Relaxed surfaces of Sr3Ru4O16 (P-4)

Miller indices refer to the conventional cell with roughly a = 5.4 Å, c = 12.2 Å. A slab's termination, or an adsorbate's site, needn't be the most stable one. Unless it was free, the lattice is the bulk crystal's, which may come from another functional.

A (112) slab (64 O, 16 Ru and 12 Sr atoms, net moment 8.4 μB), relaxed in r2SCAN with the first 37 atoms held:
92
Lattice="7.6369 0 0 0 14.3308 0 0 0 28.59" pbc="T T F"
O 6.117 13.433 11.962
O 7.185 3.589 12.457
O 7.133 10.877 12.501
Ru 5.728 4.586 12.625
Sr 1.909 11.772 12.638
Sr 0 1.061 12.661
Ru 3.818 1.061 12.661
Sr 1.909 4.681 12.685
Ru 3.818 8.226 12.661
Ru 5.728 11.866 12.697
O 2.386 2.09 12.852
O 2.49 9.296 12.885
O 3.438 6.652 13.24
O 3.431 13.806 13.355
O 5.251 1.677 13.507
O 5.147 8.89 13.529
O 0.381 6.033 14.223
O 0.387 13.298 14.162
O 5.367 4.635 14.316
O 5.338 11.88 14.428
O 0.452 1.969 15.029
O 0.504 9.226 15.121
O 2.27 4.098 15.169
O 2.298 11.398 15.193
O 3.366 1.554 15.688
O 3.314 8.842 15.732
Ru 1.909 2.552 15.856
Sr 5.728 2.646 15.916
Ru 0 6.192 15.892
Sr 5.728 9.737 15.869
Ru 1.909 9.831 15.928
Ru 0 13.357 15.892
Sr 3.818 13.357 15.892
O 6.204 0.055 16.083
O 6.309 7.261 16.116
O 7.256 4.617 16.471
O 7.25 11.771 16.586
O 0.49 10.378 7.592
O 0.084 3.004 7.681
O 0.727 6.245 8.458
O 0.392 13.581 8.536
O 2.502 8.315 8.732
O 3.293 13.587 8.817
O 3.575 5.752 9.089
O 1.871 1.639 9.156
Ru 0.073 10.386 9.227
Ru 2.129 6.773 9.334
Ru 0.06 3.015 9.38
Ru 1.763 14.192 9.416
O 6.321 11.383 9.507
Sr 3.787 3.236 9.588
O 6.225 4.116 9.619
Sr 6.035 6.593 9.612
O 7.246 8.766 9.636
Sr 5.677 13.774 9.558
O 6.95 1.566 10.151
O 1.355 3.933 10.218
O 1.347 10.992 10.209
O 4.177 1.051 10.921
O 1.698 6.712 11.01
O 4.289 8.05 11.009
O 1.501 13.893 11.154
O 4.224 4.077 11.81
O 4.323 11.301 11.845
O 6.141 6.159 12.008
O 1.436 13.962 16.749
O 1.324 6.83 16.796
O 4.17 11.314 17.324
O 1.488 2.577 17.54
O 4.193 3.896 17.522
O 1.563 9.853 17.661
O 6.454 9.326 18.193
O 4.103 13.875 18.331
O 5.682 1.672 18.466
Sr 2.752 7.83 18.746
Sr 1.872 0.571 19.019
Ru 3.809 11.696 19.029
Sr 7.587 11.404 19.132
Ru 3.979 4.01 19.23
O 7.254 13.907 19.157
Ru 5.548 0.132 19.326
O 3.01 5.417 19.484
O 0.384 7.346 19.478
O 2.211 12.381 19.467
Ru 6.572 8.284 19.628
O 3.643 10.038 19.635
O 3.137 2.624 19.817
O 5.081 7.429 19.788
O 5.282 12.274 19.88
O 5.42 4.256 20.068
O 6.902 9.532 20.8
O 5.075 0.563 20.89

A (001) slab (16 O, 4 Ru and 3 Sr atoms, net moment 2 μB), relaxed in r2SCAN with the first 10 atoms held:
23
Lattice="5.4001 0 0 0 5.4001 0 0 0 26.3932" pbc="T T F"
Sr 0 0 11.606
Ru 2.7 2.7 11.606
O 3.439 1.414 12.578
O 1.961 3.987 12.578
O 0.755 1.395 13.636
O 4.645 4.006 13.636
Ru 0 2.7 14.57
Sr 2.7 0 14.682
O 4.151 1.962 15.512
O 1.249 3.439 15.512
O 1.887 1.203 7.68
O 3.513 4.197 7.68
Ru 2.7 0 8.664
Sr 0 2.7 8.669
O 4.012 0.813 9.575
O 1.388 4.587 9.575
O 1.413 1.936 10.643
O 3.987 3.464 10.643
O 1.233 0.666 16.703
O 4.167 4.734 16.703
Ru 0 0 17.692
O 4.739 1.201 18.667
O 0.661 4.199 18.667

A (101) slab (48 O, 12 Ru and 9 Sr atoms, net moment 6.6 μB), relaxed in r2SCAN with the first 42 atoms held:
69
Lattice="5.4001 0 0 0 13.2745 0 0 0 32.1367" pbc="T T F"
O 1.249 12.25 11.94
O 4.645 0.92 12.185
O 1.962 7.418 12.186
O 1.961 1.879 12.633
O 4.73 8.437 12.683
Ru 2.7 6.05 12.943
Ru 0 12.811 12.998
O 1.395 4.889 13.253
O 4.151 11.649 13.289
O 3.987 3.433 13.924
O 1.209 10.089 14.008
Ru 2.7 2.244 14.204
Ru 0 8.881 14.204
O 3.439 6.402 14.467
O 0.755 13.133 14.571
O 0.67 7.454 14.891
O 3.439 0.832 14.984
O 4.192 9.544 15.232
O 1.414 2.831 15.275
Sr 2.7 11.61 15.419
Sr 0 5.053 15.455
Sr 0 1.145 16.67
O 4.006 3.307 16.806
O 1.249 10.054 16.873
O 1.962 5.222 17.119
O 4.645 11.998 17.119
O 4.73 6.241 17.616
O 1.961 12.957 17.566
Ru 2.7 3.853 17.876
Ru 0 10.614 17.931
O 1.395 2.693 18.186
O 4.151 9.453 18.222
O 3.987 1.236 18.857
O 1.209 7.892 18.941
Ru 2.7 0.047 19.137
Ru 0 6.684 19.137
O 3.439 4.206 19.4
O 0.755 10.936 19.504
O 0.67 5.257 19.824
O 3.439 11.91 19.917
O 1.414 0.634 20.208
O 4.192 7.347 20.165
O 4.952 10.942 7.49
O 2.066 3.842 7.828
O 3.85 5.705 9.11
Ru 0.141 11.113 9.068
O 1.559 12.107 9.069
Ru 2.716 4.389 9.297
O 0.379 9.495 9.676
O 4.389 11.976 10.044
O 3.406 2.957 10.163
O 1.327 4.953 10.305
Sr 2.771 0.427 10.644
Sr 0.008 7.158 10.568
Sr 5.359 3.374 11.822
O 4.017 5.497 11.878
Sr 0.018 2.844 20.335
Sr 2.724 9.41 20.303
Sr 0.001 12.291 21.553
O 4.102 1.213 21.89
O 1.154 7.934 21.871
O 1.792 2.886 22.116
O 4.462 9.906 22.075
O 1.598 10.568 22.456
Ru 0.515 9.211 22.839
Ru 2.696 1.635 22.92
O 1.664 0.256 23.087
O 3.339 2.182 24.381
O 0.314 8.979 24.494

A (113) slab (64 O, 16 Ru and 12 Sr atoms, net moment 8.5 μB), relaxed in r2SCAN with the first 43 atoms held:
92
Lattice="7.6369 0 0 3.8184 16.6816 0 0 0 29.0998" pbc="T T F"
O 4.322 4.076 11.976
Ru 3.818 0.949 12.144
O 7.256 15.974 12.407
O 7.133 3.58 12.5
O 6.117 6.192 12.467
O 2.49 1.955 12.571
Sr 1.909 4.432 12.808
Ru 5.728 4.513 12.885
O 5.147 1.432 13.124
O 9.185 13.786 13.072
O 4.271 11.033 13.255
O 4.199 15.176 13.252
Ru 3.818 7.979 13.532
Sr 7.637 7.979 13.532
O 7.185 10.498 13.821
O 6.088 13.094 13.805
O 3.431 6.288 13.906
O 2.386 8.951 13.919
Ru 5.728 11.444 14.18
Sr 9.546 11.525 14.256
O 5.251 8.419 14.481
O 5.338 4.191 14.585
O 8.024 5.633 14.599
O 0.504 1.454 14.751
Ru 3.818 15.008 14.92
O 2.298 3.57 15.243
O 3.438 13.352 15.183
O 3.314 0.958 15.276
O 10.127 16.014 15.346
Sr 5.728 1.81 15.584
Ru 1.909 1.891 15.661
O 5.367 11.164 15.848
O 5.147 15.491 15.9
O 8.089 8.41 16.031
O 8.018 12.554 16.027
Sr 3.818 5.356 16.308
Ru 7.637 5.356 16.308
O 3.366 7.876 16.597
O 9.907 10.472 16.581
O 7.25 3.666 16.682
O 6.204 6.329 16.694
Ru 9.546 8.822 16.955
Sr 5.728 8.903 17.032
O 8.06 3.737 7.7
O 7.724 10.813 8.988
O 8.012 6.963 9.137
Ru 7.707 3.613 9.345
O 3.285 6.901 9.415
O 7.413 1.989 9.689
O 6.321 4.578 9.703
Ru 1.755 7.394 10.11
Sr 5.672 6.967 10.172
O 9.492 9.187 10.189
O 1.398 4.174 10.282
O 4.135 1.128 10.496
O 8.263 13.867 10.453
Ru 7.664 10.52 10.66
Sr 3.754 10.677 10.924
O 3.474 13.234 11.01
O 6.917 8.956 11.15
O 6.192 11.559 11.071
O 10.037 15.81 11.182
Ru 9.654 14.179 11.448
Sr 5.936 13.986 11.567
O 8.959 11.244 11.671
O 9.117 6.786 11.764
O 4.161 8.281 11.815
O 4.156 3.076 17.339
O 1.421 5.788 17.286
O 1.548 1.598 17.362
Ru 7.813 12.352 17.728
O 6.432 1.013 17.806
O 7.154 10.779 18.02
Sr 6.53 16.109 18.078
O 6.728 13.592 18.249
O 9.233 12.571 18.611
O 4.044 5.43 18.736
O 9.259 8.543 18.661
O 4.163 15.488 18.671
O 8.858 15.54 19.007
Ru 10.361 16.393 19.012
Sr 7.509 2.894 19.14
Ru 3.765 3.165 19.078
O 5.541 7.587 19.214
O 3.586 1.429 19.389
O 2.149 3.754 19.617
O 7.174 5.399 19.722
Sr 1.859 6.258 19.654
Ru 5.449 5.926 19.833
O 5.207 3.602 20.041
O 6.886 0.715 20.397
O 4.748 6.106 21.384

A (123) slab (80 O, 20 Ru and 15 Sr atoms, net moment 11.2 μB), relaxed in r2SCAN with the first 50 atoms held:
115
Lattice="12.0749 0 0 2.415 14.1259 0 0 0 27.6765" pbc="T T F"
O 1.219 5.058 11.581
O 2.467 12.208 11.684
O 9.631 13.343 11.846
O 8.52 6.216 11.853
Sr 4.83 0.251 12.012
O 6.026 4.627 12.304
O 7.193 11.821 12.332
O 0.387 1.07 12.536
O 9.273 1.1 12.486
Ru 7.245 3.414 12.496
O 1.634 8.227 12.479
O 10.441 8.158 12.596
Ru 8.452 10.593 12.565
O 3.245 2.02 13.009
Ru 9.66 6.694 13.049
Ru 10.867 13.757 13.049
O 6.415 1.967 13.098
O 4.409 9.171 13.109
O 7.666 9.159 13.129
O 10.8 5.415 13.195
O 12.104 12.502 13.254
Sr 12.075 9.878 13.545
Sr 10.867 2.891 13.59
O 8.464 3.82 13.655
O 9.712 10.969 13.757
O 3.69 4.977 13.926
O 4.801 12.105 13.919
Sr 2.415 13.138 14.086
O 1.196 3.388 14.377
O 2.363 10.582 14.405
Ru 2.415 2.176 14.569
O 8.879 6.989 14.552
Ru 3.622 9.355 14.639
O 6.858 13.987 14.559
O 10.047 13.958 14.609
O 5.611 6.919 14.669
O 10.49 0.781 15.082
Ru 4.83 5.456 15.122
Ru 6.037 12.519 15.122
O 1.585 0.728 15.171
O 2.836 7.921 15.202
O 11.654 7.933 15.182
O 5.97 4.176 15.268
O 7.274 11.263 15.328
Sr 7.245 8.64 15.618
Sr 6.037 1.652 15.663
O 3.634 2.581 15.728
O 4.882 9.731 15.83
O 10.935 3.739 15.999
O 12.046 10.866 15.993
O 6.457 9.356 7.102
O 5.237 1.582 7.668
O 8.632 10.625 8.277
O 7.161 3.55 8.462
Ru 7.337 9.489 8.542
Ru 6.278 2.082 8.913
O 12.735 4.312 8.921
O 7.847 7.862 8.936
O 2.132 11.482 8.881
O 7.435 0.738 9.255
Sr 8.262 5.516 9.592
Sr 10.097 12.126 9.666
O 0.095 0.514 9.796
O 1.284 7.468 9.798
O 6.371 10.126 9.838
O 12.214 13.179 10
Sr 9.757 1.448 10.069
O 10.712 5.765 10.104
Ru 13.429 11.872 10.334
O 5.286 2.29 10.401
Ru 12.042 4.682 10.432
O 2.102 2.35 10.522
O 3.202 9.382 10.526
O 12.223 10.671 10.828
Ru 1.292 0.889 11.005
O 11.195 3.235 11.04
O 8.132 3.282 10.955
Ru 2.422 7.909 10.978
O 9.189 10.329 11.012
O 3.58 6.627 11.05
O 4.955 13.734 11.153
Sr 4.82 11.133 11.526
Sr 3.604 4.103 11.556
Sr 9.706 11.895 16.144
O 9.553 9.331 16.473
O 3.994 5.763 16.596
Ru 9.728 0.782 16.7
Ru 10.755 8.036 16.663
O 5.261 12.792 16.687
O 8.275 1.734 16.78
O 2.418 12.612 16.886
O 11.71 13.202 17.018
O 12.714 5.698 17.082
O 9.908 6.658 17.169
Ru 11.93 4.169 17.335
Ru 13.162 11.438 17.266
O 8.128 13.598 17.32
O 1.135 3.002 17.443
O 6.546 6.824 17.431
O 2.248 10.017 17.405
Sr 2.227 7.554 17.524
Sr 1.279 0.548 17.59
O 10.947 1.241 17.86
O 11.891 8.406 17.918
Sr 4.523 10.764 18.015
O 6.687 9.453 18.124
O 3.583 0.902 18.521
Ru 6.106 7.878 18.728
O 4.348 8.251 18.696
O 11.113 4.284 18.805
Ru 7.127 13.724 18.796
O 12.57 11.469 18.858
O 6.168 12.336 19.232
O 8.211 14.083 20.045
O 6.656 7.525 20.282

A (110) slab (48 O, 12 Ru and 9 Sr atoms, net moment 6.5 μB), relaxed in r2SCAN with the first 34 atoms held:
69
Lattice="7.6369 0 0 0 12.1265 0 0 0 29.6159" pbc="T T F"
O 5.367 9.969 12.447
O 1.52 4.033 12.499
O 6.309 1.024 12.57
O 2.386 7.035 12.564
Ru 0 0 12.951
Sr 0 6.063 12.951
Ru 3.818 6.063 12.951
O 1.328 1.024 13.332
O 5.251 7.035 13.338
O 6.117 4.033 13.403
O 2.27 9.969 13.455
O 7.256 11.103 14.279
O 3.431 5.091 14.383
O 4.322 2.157 14.499
O 0.452 8.093 14.471
Sr 1.909 2.988 14.86
Ru 5.728 3.099 14.86
Ru 1.909 9.027 14.86
Sr 5.728 9.139 14.86
O 7.133 2.157 15.221
O 3.366 8.093 15.249
O 0.387 5.091 15.337
O 4.199 11.103 15.441
O 5.338 4.033 16.317
O 1.548 9.969 16.265
O 2.49 1.024 16.388
O 6.204 7.035 16.382
Ru 3.818 0 16.769
Ru 0 6.063 16.769
Sr 3.818 6.063 16.769
O 5.147 1.024 17.15
O 2.298 4.033 17.222
O 1.432 7.035 17.156
O 6.088 9.969 17.273
O 0.187 5.174 7.636
O 6.246 6.754 9.125
Ru 0.205 5.912 9.166
Sr 3.83 6.312 9.31
O 1.41 7.243 9.39
O 2.011 4.662 9.53
O 6.192 10.081 9.718
O 0.372 2.253 10.447
O 7.377 4.868 10.621
O 4.168 8.331 10.587
O 3.149 2.604 10.779
Ru 1.581 3.444 10.814
Ru 5.768 9.061 11.01
Sr 1.825 9.079 11.146
Sr 5.594 2.987 11.224
O 4.284 5.188 11.469
O 7.186 8.118 11.525
O 0.436 11.132 11.602
O 7.218 5.063 18.136
O 3.393 11.107 18.103
Sr 6.405 2.744 18.426
O 4.198 8.139 18.354
Sr 1.816 9.081 18.568
Ru 5.663 9.081 18.703
Ru 2.55 3.8 18.966
O 7.074 8.138 19.08
O 4.032 2.911 19.191
O 2.898 5.446 19.392
O 1.112 3.059 19.568
O 6.822 0.863 20.022
O 5.361 10.051 20.061
O 0.823 10.679 20.155
Ru 0.168 12.01 21.051
O 1.454 0.826 21.599
O 6.875 11.417 22.324

A (100) slab (32 O, 8 Ru and 6 Sr atoms, net moment 4.3 μB), relaxed in r2SCAN with the first 19 atoms held:
46
Lattice="5.4001 0 0 0 12.1265 0 0 0 28.7921" pbc="T T F"
O 4.192 1.024 12.375
O 1.395 8.093 12.46
O 0.67 11.103 12.914
O 3.439 9.969 12.954
O 4.645 4.033 13.1
O 1.961 5.091 13.119
O 1.249 2.157 13.667
O 3.987 7.035 13.666
Ru 0 3.099 14.406
Ru 2.7 6.063 14.406
Sr 0 9.139 14.406
O 4.151 2.157 15.144
O 1.414 7.035 15.145
O 0.755 4.033 15.711
O 3.439 5.091 15.692
O 1.962 9.969 15.857
O 4.73 11.103 15.897
O 1.209 1.024 16.436
O 4.006 8.093 16.351
O 5.069 4.263 7.743
Ru 4.872 3.811 9.351
O 4.233 2.255 9.732
O 3.792 4.903 10.246
O 0.93 4.133 10.325
O 1.927 9.955 10.454
O 4.694 11.126 10.52
O 1.206 0.982 11.002
O 3.839 7.992 10.996
Sr 2.662 2.964 11.746
Ru 2.673 9.075 11.686
Ru 5.391 12.117 11.696
Sr 5.394 6.097 11.776
Sr 2.649 2.94 16.922
Sr 0.039 6.063 17.012
Ru 5.358 0.021 17.12
Ru 2.695 9.021 17.092
O 4.205 1.128 17.815
O 1.39 7.988 17.76
O 1.974 5.01 18.405
O 0.58 11.128 18.398
O 3.323 9.843 18.515
O 4.125 6.817 19.053
Sr 0.025 8.905 19.497
Ru 2.684 5.973 19.764
O 1.626 7.199 20.452
O 3.261 4.89 20.944
